Relaxed structures from a DFT study of the gas-phase protolysis NiCp2 + HCOOH → Ni(HCOO)Cp + CpH

They can include metastable forms and fragments. Learned potentials proposed many of the starting structures.

A free molecule (6 C, 6 H, 1 Ni and 2 O atoms, triplet), relaxed in ωB97X-D3(BJ):
15
pbc="F F F"
Ni -0.142 -0.505 -0.221
C -0.178 1.647 -0.49
H -0.624 2.124 -1.363
C -0.858 1.305 0.719
H -1.911 1.485 0.934
C 0.077 0.677 1.589
H -0.138 0.278 2.58
C 1.326 0.607 0.91
H 2.24 0.157 1.297
C 1.17 1.217 -0.372
H 1.941 1.306 -1.137
O -0.34 -1.682 -1.891
C -0.735 -2.606 -1.125
H -1.014 -3.591 -1.551
O -0.814 -2.418 0.121

A free molecule (6 C, 6 H, 1 Ni and 2 O atoms, singlet), relaxed in ωB97X-D3(BJ):
15
pbc="F F F"
Ni -0.015 0.528 -0.222
C 0.401 -0.741 1.495
H 0.772 -0.361 2.447
C 1.18 -1.175 0.404
H 2.268 -1.196 0.353
C 0.284 -1.531 -0.663
H 0.585 -1.88 -1.651
C -1.051 -1.368 -0.206
H -1.958 -1.554 -0.779
C -0.98 -0.818 1.104
H -1.829 -0.522 1.72
O -0.582 2.427 0.025
C 0.087 2.693 -1.014
H 0.138 3.732 -1.394
O 0.7 1.765 -1.617

The reactants' complex (11 C, 12 H, 1 Ni and 2 O atoms, triplet), relaxed in ωB97X-D3(BJ):
26
pbc="F F F"
Ni -0.625 0.304 -0.309
C -1.807 -1.384 -1.067
H -1.993 -1.551 -2.128
C -0.707 -1.895 -0.321
H 0.084 -2.538 -0.709
C -0.833 -1.432 1.023
H -0.148 -1.635 1.847
C -2.011 -0.638 1.103
H -2.378 -0.129 1.994
C -2.614 -0.61 -0.187
H -3.525 -0.075 -0.457
C -0.147 2.359 0.287
H -0.546 2.815 1.193
C 1.064 1.619 0.192
H 1.751 1.417 1.014
C 1.205 1.181 -1.16
H 2.034 0.6 -1.566
C 0.079 1.652 -1.894
H -0.114 1.476 -2.952
C -0.755 2.381 -1
H -1.701 2.859 -1.254
O 2.461 -0.848 2.486
C 3.003 -1.432 1.586
H 3.952 -1.996 1.684
O 2.554 -1.5 0.326
H 1.717 -0.998 0.267
